Relaxed structures from a DFT study of P on Ge's site at the coherent twin boundary on (111) in Ge (Fd-3m)

They can include metastable forms, forms that only their symmetry keeps from distorting, and reference structures, such as a clean host or a free molecule. Many lattices were held, and may come from another functional. Learned potentials proposed many of the starting structures, and made any amorphous part.

A periodic cell with the fault and a point defect at one site (239 Ge and 1 P atoms, charge +1), relaxed in r2SCAN:
240
Lattice="12.0491 -6.9566 0 0 13.9131 0 0 0 32.8123" pbc="T T T"
Ge 10.05 -3.482 -0.003
Ge 2.009 10.445 -0.002
Ge 6.028 -3.48 2.443
Ge 4.024 -0.004 2.435
Ge 8.036 -0.001 2.443
Ge 2.009 3.488 2.435
Ge 10.038 3.477 2.443
Ge 0 6.961 2.443
Ge 4.017 6.961 2.443
Ge 8.03 6.956 2.443
Ge 12.041 6.952 2.435
Ge 10.047 -3.481 2.463
Ge 6.019 3.476 2.462
Ge 2.008 10.442 2.463
Ge 6.031 -1.162 3.259
Ge 10.046 -1.158 3.266
Ge 2.009 -1.133 3.26
Ge 0.023 2.307 3.259
Ge 3.996 2.307 3.259
Ge 8.032 2.316 3.266
Ge 12.048 2.323 3.266
Ge 2.009 5.804 3.259
Ge 6.021 5.799 3.265
Ge 10.036 5.795 3.259
Ge 4.02 9.28 3.266
Ge 8.035 9.272 3.266
Ge 8.048 -4.641 5.719
Ge 6.037 -1.167 5.712
Ge 10.051 -1.171 5.718
Ge 2.008 -1.133 5.729
Ge 0.023 2.306 5.73
Ge 3.993 2.305 5.729
Ge 8.018 2.317 5.718
Ge 2.008 5.812 5.712
Ge 6.015 5.785 5.718
Ge 10.029 5.79 5.712
Ge 0.005 9.29 5.719
Ge 4.011 9.29 5.719
P 2.01 1.16 6.538
Ge 10.041 1.16 6.55
Ge 4.032 -2.298 6.561
Ge 8.042 -2.323 6.552
Ge 6.015 1.137 6.56
Ge 0.026 4.641 6.56
Ge 3.992 4.64 6.56
Ge 8.026 4.634 6.552
Ge 12.036 4.66 6.56
Ge 2.009 8.126 6.552
Ge 6.025 8.116 6.55
Ge 10.053 8.094 6.56
Ge 4.029 -2.324 9.033
Ge 8.035 -2.319 9.028
Ge 2.01 1.16 8.993
Ge 6.036 1.152 9.033
Ge 10.042 1.16 9.026
Ge 8.032 4.637 9.028
Ge 12.038 4.633 9.033
Ge 0.002 4.651 9.033
Ge 4.016 4.651 9.033
Ge 2.009 8.118 9.028
Ge 6.025 8.116 9.026
Ge 10.032 8.109 9.033
Ge 12.038 -4.631 9.823
Ge 4.028 2.325 9.823
Ge 2.008 12.741 9.823
Ge 6.03 -1.162 9.86
Ge 10.037 -1.156 9.852
Ge 8.038 2.32 9.852
Ge 12.048 2.314 9.852
Ge 2.008 5.803 9.86
Ge 6.029 5.801 9.852
Ge 10.036 5.794 9.86
Ge 4.018 9.27 9.852
Ge 8.028 9.277 9.852
Ge 8.034 -4.639 12.306
Ge 6.028 -1.161 12.313
Ge 10.043 -1.158 12.306
Ge 2.009 -1.145 12.291
Ge 0.013 2.312 12.291
Ge 4.005 2.312 12.291
Ge 8.033 2.317 12.306
Ge 2.009 5.801 12.313
Ge 6.024 5.798 12.306
Ge 10.038 5.795 12.313
Ge -0.001 9.277 12.306
Ge 4.019 9.277 12.306
Ge 6.026 -3.48 13.126
Ge 10.047 -3.482 13.11
Ge 4.018 -0.001 13.12
Ge 8.035 -0.001 13.126
Ge 2.008 3.479 13.121
Ge 6.019 3.475 13.11
Ge 10.04 3.476 13.126
Ge -0.001 6.959 13.126
Ge 4.017 6.958 13.126
Ge 8.031 6.956 13.126
Ge 2.008 10.441 13.11
Ge -0.001 13.912 13.12
Ge 6.025 -3.479 15.583
Ge 10.046 -3.482 15.573
Ge 0.001 0.001 15.58
Ge 4.015 0.001 15.581
Ge 8.034 0 15.583
Ge 2.008 3.477 15.581
Ge 6.019 3.475 15.572
Ge 10.04 3.477 15.583
Ge 0 6.957 15.583
Ge 4.017 6.958 15.583
Ge 8.032 6.956 15.583
Ge 2.008 10.441 15.573
Ge 10.041 -5.798 16.397
Ge 4.016 -2.319 16.397
Ge 8.036 -2.322 16.394
Ge 2.008 1.159 16.4
Ge 6.023 1.158 16.397
Ge 10.04 1.159 16.401
Ge 0 4.637 16.397
Ge 4.015 4.637 16.397
Ge 8.028 4.635 16.394
Ge 2.008 8.12 16.394
Ge 6.024 8.116 16.401
Ge -0.001 11.594 16.397
Ge 10.042 -5.797 18.856
Ge 4.016 -2.319 18.856
Ge 8.035 -2.321 18.854
Ge 2.008 1.159 18.858
Ge 6.024 1.159 18.856
Ge 10.041 1.159 18.859
Ge 0 4.637 18.856
Ge 4.016 4.637 18.856
Ge 8.03 4.636 18.854
Ge 2.008 8.119 18.854
Ge 6.025 8.116 18.859
Ge 0 11.594 18.856
Ge 8.033 -4.639 19.673
Ge 2.007 -1.16 19.674
Ge 6.025 -1.161 19.67
Ge 10.041 -1.161 19.673
Ge -0.001 2.318 19.674
Ge 4.015 2.318 19.673
Ge 8.031 2.318 19.673
Ge 2.008 5.798 19.67
Ge 6.023 5.796 19.673
Ge 10.039 5.796 19.67
Ge -0.001 9.275 19.673
Ge 4.015 9.275 19.673
Ge 8.034 -4.638 22.129
Ge 2.009 -1.16 22.13
Ge 6.026 -1.16 22.127
Ge 10.042 -1.16 22.129
Ge 0.001 2.319 22.13
Ge 4.017 2.318 22.13
Ge 8.033 2.318 22.129
Ge 2.009 5.798 22.127
Ge 6.025 5.797 22.129
Ge 10.041 5.796 22.127
Ge 0.001 9.276 22.129
Ge 4.017 9.275 22.129
Ge 6.025 -3.479 22.948
Ge 10.041 -3.479 22.95
Ge 4.017 -0.001 22.949
Ge 8.032 -0.001 22.949
Ge 2.008 3.479 22.949
Ge 6.024 3.477 22.949
Ge 10.04 3.478 22.949
Ge 0 6.956 22.949
Ge 4.016 6.956 22.949
Ge 8.032 6.955 22.949
Ge 12.048 6.955 22.949
Ge 2.008 10.434 22.95
Ge 6.025 -3.479 25.428
Ge 10.041 -3.479 25.428
Ge 4.017 -0.001 25.429
Ge 8.033 -0.001 25.429
Ge 2.008 3.479 25.429
Ge 6.025 3.478 25.428
Ge 10.041 3.478 25.429
Ge 0 6.956 25.428
Ge 4.016 6.956 25.429
Ge 8.033 6.956 25.429
Ge 2.008 10.434 25.428
Ge -0.001 13.912 25.429
Ge 8.034 -4.638 26.248
Ge 2.009 -1.16 26.248
Ge 10.042 -1.16 26.248
Ge 0.001 2.319 26.248
Ge 4.018 2.319 26.248
Ge 8.034 2.319 26.248
Ge 6.026 5.797 26.248
Ge 0.001 9.275 26.248
Ge 4.017 9.275 26.248
Ge 6.027 -1.16 26.251
Ge 2.009 5.798 26.252
Ge 10.041 5.796 26.252
Ge 8.032 -4.638 28.704
Ge 2.008 -1.16 28.704
Ge 6.026 -1.161 28.709
Ge 10.041 -1.16 28.704
Ge -0.001 2.319 28.704
Ge 4.016 2.319 28.704
Ge 8.033 2.318 28.704
Ge 2.008 5.799 28.709
Ge 6.024 5.797 28.704
Ge 10.039 5.795 28.709
Ge 0 9.275 28.705
Ge 4.016 9.275 28.705
Ge 10.041 -5.797 29.521
Ge 4.017 -2.319 29.521
Ge 8.037 -2.321 29.526
Ge 2.009 1.16 29.518
Ge 6.025 1.16 29.521
Ge 10.041 1.159 29.52
Ge 0 4.638 29.521
Ge 4.017 4.638 29.521
Ge 8.03 4.636 29.526
Ge 2.009 8.12 29.526
Ge 6.025 8.116 29.52
Ge 0.001 11.593 29.521
Ge 4.017 -2.32 31.98
Ge 8.038 -2.322 31.987
Ge 2.008 1.16 31.976
Ge 6.026 1.159 31.98
Ge 10.041 1.159 31.978
Ge -0.001 4.64 31.98
Ge 4.017 4.64 31.98
Ge 8.026 4.634 31.988
Ge 12.047 4.636 31.98
Ge 2.008 8.123 31.988
Ge 6.024 8.116 31.978
Ge 10.038 8.116 31.98
Ge 6.027 -3.479 32.798
Ge 0 0 32.789
Ge 4.018 0 32.789
Ge 8.035 -0.001 32.798
Ge 2.009 3.48 32.789
Ge 6.016 3.474 32.809
Ge 10.039 3.477 32.798
Ge 0.001 6.96 32.798
Ge 4.017 6.96 32.798
Ge 8.031 6.955 32.798

A periodic cell with the fault and a point defect at one site (239 Ge and 1 P atoms, charge +1), relaxed in r2SCAN:
240
Lattice="12.0491 -6.9566 0 0 13.9131 0 0 0 32.8123" pbc="T T T"
Ge 4.017 0.014 -0.002
Ge 2.021 3.471 -0.002
Ge 6.011 3.471 -0.002
Ge 10.036 -3.476 2.441
Ge 8.036 -0.002 2.438
Ge 12.044 0.004 2.441
Ge 10.047 3.481 2.441
Ge 4.017 6.959 2.438
Ge 8.038 6.96 2.441
Ge 12.047 6.955 2.438
Ge 2.008 10.428 2.441
Ge 6.026 10.428 2.441
Ge 4.017 -0.013 2.467
Ge 1.999 3.485 2.467
Ge 6.036 3.485 2.467
Ge 8.034 -4.638 3.266
Ge 12.041 -4.641 3.257
Ge 6.033 -1.166 3.257
Ge 10.041 -1.159 3.261
Ge 4.017 2.319 3.294
Ge 8.043 2.316 3.257
Ge 2.007 5.808 3.256
Ge 6.027 5.808 3.257
Ge 10.042 5.798 3.261
Ge 0.001 9.276 3.266
Ge 4.017 9.275 3.261
Ge 2.002 12.747 3.257
Ge 8.032 -4.639 5.721
Ge 2.033 -1.161 5.706
Ge 6.001 -1.162 5.706
Ge 10.032 -1.155 5.713
Ge 0.011 2.34 5.706
P 4.016 2.319 5.721
Ge 8.022 2.34 5.706
Ge 1.995 5.778 5.706
Ge 6.037 5.777 5.706
Ge 10.05 5.802 5.713
Ge 0 9.276 5.721
Ge 4.016 9.265 5.713
Ge 2.035 1.175 6.537
Ge 6 1.174 6.537
Ge 4.016 4.609 6.537
Ge 10.058 -5.795 6.551
Ge 8.025 -2.306 6.551
Ge 12.037 -2.311 6.552
Ge 10.026 1.161 6.551
Ge 8.047 4.646 6.552
Ge 2.015 8.102 6.551
Ge 6.018 8.101 6.551
Ge 0.011 11.608 6.551
Ge 4.017 11.579 6.552
Ge 10.044 -5.797 9.027
Ge 8.033 -2.317 9.027
Ge 12.045 -2.316 9.027
Ge 2.026 1.17 9.029
Ge 6.008 1.169 9.029
Ge 10.04 1.159 9.027
Ge 4.016 4.619 9.029
Ge 8.038 4.641 9.027
Ge 2.009 8.115 9.027
Ge 6.023 8.114 9.027
Ge 0.001 11.597 9.027
Ge 4.017 11.589 9.027
Ge 8.032 -4.639 9.847
Ge 2.011 -1.159 9.841
Ge 6.022 -1.16 9.841
Ge 0.001 2.321 9.841
Ge 8.031 2.321 9.841
Ge 2.006 5.795 9.841
Ge 6.026 5.794 9.842
Ge -0.001 9.276 9.847
Ge 10.037 -1.158 9.852
Ge 4.017 2.319 9.877
Ge 10.043 5.799 9.852
Ge 4.016 9.272 9.852
Ge 8.034 -4.637 12.303
Ge 2.009 -1.154 12.301
Ge 6.026 -1.154 12.301
Ge 10.042 -1.159 12.306
Ge 0.005 2.317 12.301
Ge 4.018 2.319 12.329
Ge 8.03 2.317 12.301
Ge 2.013 5.795 12.301
Ge 6.021 5.796 12.302
Ge 10.041 5.797 12.306
Ge 0.001 9.276 12.303
Ge 4.017 9.277 12.306
Ge 6.025 -3.476 13.118
Ge 10.043 -3.48 13.118
Ge 0 0 13.122
Ge 4.017 -0.004 13.127
Ge 8.034 0 13.123
Ge 2.005 3.48 13.127
Ge 6.028 3.481 13.127
Ge 10.039 3.477 13.118
Ge 0.003 6.956 13.118
Ge 4.016 6.958 13.123
Ge 8.03 6.956 13.119
Ge 2.008 10.438 13.119
Ge 6.025 -3.476 15.578
Ge 10.043 -3.479 15.579
Ge 0.001 0.001 15.581
Ge 4.017 -0.001 15.585
Ge 8.033 0.001 15.582
Ge 2.008 3.479 15.585
Ge 6.026 3.479 15.585
Ge 10.04 3.478 15.579
Ge 0.002 6.956 15.578
Ge 4.017 6.957 15.582
Ge 8.032 6.956 15.579
Ge 2.009 10.437 15.579
Ge 10.04 -5.798 16.396
Ge 4.016 -2.32 16.4
Ge 8.034 -2.319 16.396
Ge 2.008 1.159 16.4
Ge 6.025 1.159 16.4
Ge 10.042 1.159 16.396
Ge -0.001 4.638 16.4
Ge 4.016 4.638 16.4
Ge 8.034 4.638 16.4
Ge 2.008 8.117 16.396
Ge 6.025 8.117 16.396
Ge -0.001 11.594 16.396
Ge 10.041 -5.797 18.856
Ge 4.017 -2.319 18.859
Ge 8.034 -2.319 18.856
Ge 2.008 1.16 18.858
Ge 6.025 1.16 18.858
Ge 10.042 1.16 18.856
Ge 0 4.638 18.858
Ge 4.017 4.638 18.858
Ge 8.034 4.638 18.859
Ge 2.008 8.117 18.856
Ge 6.025 8.117 18.856
Ge 0 11.594 18.856
Ge 8.032 -4.638 19.673
Ge 2.007 -1.16 19.673
Ge 6.025 -1.16 19.674
Ge 10.04 -1.159 19.674
Ge -0.001 2.319 19.673
Ge 4.016 2.319 19.674
Ge 8.033 2.319 19.673
Ge 2.008 5.798 19.673
Ge 6.024 5.798 19.673
Ge 10.041 5.798 19.674
Ge 0 9.276 19.673
Ge 4.016 9.275 19.674
Ge 8.033 -4.637 22.13
Ge 2.008 -1.159 22.13
Ge 6.026 -1.159 22.13
Ge 10.041 -1.158 22.13
Ge 0 2.319 22.13
Ge 4.017 2.319 22.13
Ge 8.034 2.319 22.13
Ge 2.009 5.798 22.13
Ge 6.025 5.799 22.13
Ge 10.042 5.798 22.13
Ge 0 9.276 22.13
Ge 4.017 9.276 22.13
Ge 6.024 -3.478 22.95
Ge 10.04 -3.478 22.95
Ge 4.016 0 22.949
Ge 2.007 3.479 22.949
Ge 6.024 3.479 22.948
Ge 10.04 3.479 22.95
Ge -0.001 6.957 22.949
Ge 8.032 6.957 22.95
Ge 2.008 10.435 22.95
Ge -0.001 0 22.952
Ge 8.033 0 22.952
Ge 4.016 6.957 22.952
Ge 6.024 -3.478 25.429
Ge 10.04 -3.478 25.429
Ge 4.015 0 25.428
Ge 8.033 0 25.432
Ge 2.007 3.478 25.428
Ge 6.024 3.478 25.428
Ge 10.04 3.478 25.429
Ge -0.001 6.957 25.428
Ge 4.015 6.958 25.432
Ge 8.032 6.957 25.429
Ge 12.048 6.956 25.432
Ge 2.008 10.435 25.429
Ge 8.033 -4.637 26.248
Ge 2.009 -1.159 26.25
Ge 6.024 -1.159 26.25
Ge 0 2.32 26.25
Ge 4.016 2.32 26.247
Ge 8.032 2.32 26.25
Ge 2.008 5.797 26.249
Ge 6.025 5.797 26.25
Ge 0 9.276 26.248
Ge 10.043 -1.16 26.252
Ge 10.039 5.797 26.252
Ge 4.017 9.278 26.252
Ge 8.032 -4.638 28.704
Ge 2.008 -1.159 28.706
Ge 6.024 -1.159 28.706
Ge 10.044 -1.162 28.709
Ge 0 2.318 28.706
Ge 4.015 2.318 28.703
Ge 8.031 2.318 28.706
Ge 2.008 5.796 28.706
Ge 6.023 5.796 28.706
Ge 10.036 5.794 28.709
Ge -0.001 9.275 28.704
Ge 4.016 9.279 28.709
Ge 10.04 -5.797 29.52
Ge 4.016 -2.313 29.53
Ge 8.033 -2.319 29.52
Ge 2.009 1.16 29.521
Ge 6.023 1.16 29.521
Ge 10.041 1.159 29.52
Ge 0.005 4.635 29.53
Ge 4.016 4.636 29.521
Ge 8.027 4.635 29.53
Ge 2.008 8.117 29.52
Ge 6.024 8.116 29.52
Ge -0.001 11.594 29.52
Ge 4.016 -2.312 31.993
Ge 8.034 -2.32 31.977
Ge 2.007 1.158 31.981
Ge 6.026 1.158 31.981
Ge 10.042 1.158 31.977
Ge 0.006 4.634 31.993
Ge 4.016 4.639 31.98
Ge 8.026 4.634 31.993
Ge 12.048 4.637 31.977
Ge 2.008 8.117 31.977
Ge 6.024 8.117 31.977
Ge 10.04 8.115 31.977
Ge 6.027 -3.478 32.797
Ge 10.042 -3.48 32.797
Ge 8.035 -0.001 32.794
Ge 10.041 3.477 32.797
Ge 0.002 6.958 32.796
Ge 4.017 6.958 32.794
Ge 8.032 6.957 32.797
Ge 2.007 10.436 32.797
Ge -0.001 13.912 32.794

A periodic cell with the fault and a point defect at one site (239 Ge and 1 P atoms, charge +1), relaxed in r2SCAN:
240
Lattice="12.0491 -6.9566 0 0 13.9131 0 0 0 32.8123" pbc="T T T"
Ge 6.02 -3.465 2.442
Ge 10.055 -3.481 2.443
Ge 8.044 -0.006 2.439
Ge 10.028 3.476 2.443
Ge 0.009 6.946 2.442
Ge 8.024 6.946 2.442
Ge 4.017 6.97 2.439
Ge 12.038 6.95 2.439
Ge 2.013 10.448 2.443
Ge 4.016 0.028 2.457
Ge 2.033 3.464 2.457
Ge 6.001 3.465 2.457
Ge 8.034 -4.637 3.273
Ge 10.05 -1.163 3.271
Ge 1.997 -1.14 3.282
Ge 6.038 -1.14 3.281
Ge 0.011 2.299 3.281
P 4.018 2.32 3.271
Ge 8.024 2.299 3.281
Ge 2.032 5.8 3.281
Ge 6.003 5.8 3.281
Ge 10.034 5.793 3.272
Ge 0.001 9.276 3.273
Ge 4.017 9.285 3.271
Ge 8.033 -4.638 5.726
Ge 12.038 -4.635 5.73
Ge 6.027 -1.17 5.73
Ge 10.041 -1.16 5.724
Ge 4.016 2.319 5.695
Ge 8.044 2.322 5.73
Ge 2.001 5.805 5.73
Ge 6.032 5.805 5.73
Ge 10.041 5.797 5.724
Ge 0 9.275 5.726
Ge 4.016 9.276 5.724
Ge 2.005 12.743 5.73
Ge 1.998 1.153 6.524
Ge 6.037 1.154 6.524
Ge 4.017 4.651 6.524
Ge 8.04 -2.321 6.552
Ge 12.048 -2.317 6.552
Ge 10.047 1.156 6.552
Ge 8.037 4.64 6.551
Ge 12.044 4.635 6.553
Ge 2.01 8.123 6.552
Ge 6.025 8.123 6.552
Ge 10.036 8.113 6.552
Ge 4.017 11.592 6.552
Ge 10.041 -5.797 9.029
Ge 4.017 -2.32 9.029
Ge 8.034 -2.319 9.029
Ge 2.019 1.166 9.015
Ge 6.015 1.166 9.014
Ge 10.042 1.159 9.029
Ge -0.001 4.639 9.029
Ge 4.017 4.626 9.014
Ge 8.035 4.639 9.028
Ge 2.009 8.117 9.029
Ge 6.025 8.117 9.029
Ge 0 11.594 9.029
Ge 2.008 -1.157 9.841
Ge 6.023 -1.156 9.841
Ge 0.003 2.318 9.841
Ge 8.029 2.318 9.841
Ge 2.01 5.794 9.84
Ge 6.022 5.795 9.84
Ge 8.032 -4.638 9.851
Ge 10.04 -1.159 9.851
Ge 4.016 2.319 9.853
Ge 10.041 5.797 9.851
Ge 0 9.275 9.851
Ge 4.016 9.274 9.851
Ge 8.033 -4.637 12.306
Ge 2.009 -1.156 12.3
Ge 6.026 -1.155 12.3
Ge 10.042 -1.16 12.306
Ge 0.004 2.317 12.3
Ge 4.017 2.319 12.31
Ge 8.031 2.317 12.299
Ge 2.012 5.796 12.299
Ge 6.022 5.796 12.299
Ge 10.041 5.797 12.306
Ge 0.001 9.276 12.306
Ge 4.017 9.276 12.306
Ge 6.024 -3.476 13.118
Ge 10.043 -3.48 13.119
Ge 0 0 13.12
Ge 4.016 -0.001 13.121
Ge 8.033 0 13.121
Ge 2.007 3.479 13.121
Ge 6.025 3.479 13.12
Ge 10.039 3.477 13.118
Ge 0.002 6.955 13.118
Ge 4.016 6.956 13.121
Ge 8.03 6.955 13.118
Ge 2.008 10.437 13.119
Ge 6.025 -3.477 15.578
Ge 10.043 -3.479 15.578
Ge 0 0 15.579
Ge 4.017 0 15.58
Ge 8.033 0 15.579
Ge 2.008 3.478 15.58
Ge 6.025 3.478 15.579
Ge 10.04 3.477 15.578
Ge 0.002 6.956 15.578
Ge 4.017 6.956 15.579
Ge 8.031 6.956 15.578
Ge 2.008 10.437 15.578
Ge 4.016 -2.319 16.397
Ge 8.033 -2.32 16.395
Ge 2.008 1.159 16.397
Ge 6.024 1.159 16.396
Ge 10.041 1.158 16.395
Ge 0 4.637 16.397
Ge 4.016 4.637 16.396
Ge 8.032 4.637 16.397
Ge 12.048 4.637 16.395
Ge 2.008 8.117 16.395
Ge 6.024 8.117 16.395
Ge 10.039 8.115 16.395
Ge 10.04 -5.798 18.854
Ge 4.016 -2.319 18.857
Ge 8.033 -2.319 18.854
Ge 2.008 1.159 18.855
Ge 6.025 1.159 18.855
Ge 10.042 1.159 18.854
Ge 0 4.637 18.856
Ge 4.016 4.638 18.855
Ge 8.032 4.637 18.856
Ge 2.008 8.116 18.854
Ge 6.025 8.116 18.854
Ge -0.001 11.594 18.854
Ge 8.032 -4.638 19.671
Ge 6.025 -1.16 19.671
Ge 10.04 -1.16 19.671
Ge -0.001 2.318 19.672
Ge 4.016 2.318 19.671
Ge 8.032 2.318 19.671
Ge 2.008 5.797 19.671
Ge 6.023 5.797 19.671
Ge 10.04 5.796 19.671
Ge -0.001 9.275 19.671
Ge 4.016 9.275 19.671
Ge 2.007 12.753 19.672
Ge 8.034 -4.638 22.128
Ge 2.008 -1.159 22.128
Ge 6.026 -1.159 22.128
Ge 10.042 -1.159 22.127
Ge 0 2.318 22.128
Ge 4.017 2.319 22.127
Ge 8.034 2.318 22.128
Ge 2.01 5.798 22.128
Ge 6.025 5.798 22.128
Ge 10.041 5.797 22.128
Ge 0.001 9.276 22.128
Ge 4.017 9.276 22.127
Ge 6.024 -3.479 22.948
Ge 10.041 -3.479 22.948
Ge 4.016 -0.001 22.947
Ge 2.008 3.478 22.947
Ge 6.025 3.478 22.947
Ge 10.04 3.478 22.948
Ge 0 6.956 22.948
Ge 8.032 6.956 22.948
Ge 2.008 10.435 22.948
Ge 8.034 -0.001 22.951
Ge 4.016 6.958 22.95
Ge 12.048 6.955 22.95
Ge 6.025 -3.479 25.426
Ge 10.041 -3.479 25.427
Ge 4.016 -0.001 25.426
Ge 8.035 -0.002 25.431
Ge 2.007 3.478 25.426
Ge 6.025 3.478 25.426
Ge 10.041 3.478 25.427
Ge 0 6.956 25.426
Ge 4.016 6.959 25.431
Ge 8.032 6.957 25.427
Ge 12.046 6.955 25.431
Ge 2.008 10.435 25.427
Ge 8.033 -4.637 26.247
Ge 2.009 -1.16 26.247
Ge 6.025 -1.16 26.247
Ge 0 2.319 26.247
Ge 4.017 2.319 26.244
Ge 8.034 2.319 26.247
Ge 2.008 5.798 26.247
Ge 6.026 5.797 26.247
Ge 0.001 9.276 26.247
Ge 10.045 -1.161 26.252
Ge 10.038 5.795 26.252
Ge 4.017 9.28 26.252
Ge 8.032 -4.638 28.702
Ge 12.047 -4.638 28.703
Ge 6.026 -1.161 28.703
Ge 10.047 -1.163 28.711
Ge 4.016 2.319 28.699
Ge 8.035 2.318 28.703
Ge 2.007 5.799 28.703
Ge 6.025 5.799 28.703
Ge 10.034 5.793 28.711
Ge 0 9.275 28.702
Ge 4.016 9.282 28.711
Ge 2.006 12.752 28.703
Ge 4.017 -2.308 29.532
Ge 8.035 -2.319 29.52
Ge 2.008 1.159 29.512
Ge 6.026 1.159 29.512
Ge 10.043 1.158 29.52
Ge 0.009 4.633 29.532
Ge 4.017 4.639 29.512
Ge 8.024 4.633 29.532
Ge 12.047 4.637 29.52
Ge 2.009 8.119 29.52
Ge 6.024 8.119 29.52
Ge 10.039 8.115 29.52
Ge 4.016 -2.311 31.998
Ge 8.036 -2.32 31.978
Ge 2 1.155 31.97
Ge 6.033 1.155 31.969
Ge 10.044 1.158 31.978
Ge 0.006 4.634 31.998
Ge 4.016 4.647 31.969
Ge 8.027 4.634 31.998
Ge 12.046 4.636 31.978
Ge 2.008 8.119 31.978
Ge 6.024 8.119 31.977
Ge 10.038 8.114 31.978
Ge 6.028 -3.475 32.8
Ge 10.043 -3.482 32.8
Ge 4.017 0.027 32.796
Ge 8.038 -0.002 32.796
Ge 2.032 3.466 32.797
Ge 6.003 3.466 32.796
Ge 10.04 3.475 32.8
Ge 0.005 6.958 32.8
Ge 4.017 6.962 32.796
Ge 8.029 6.958 32.8
Ge 12.045 6.954 32.796
Ge 2.006 10.438 32.8
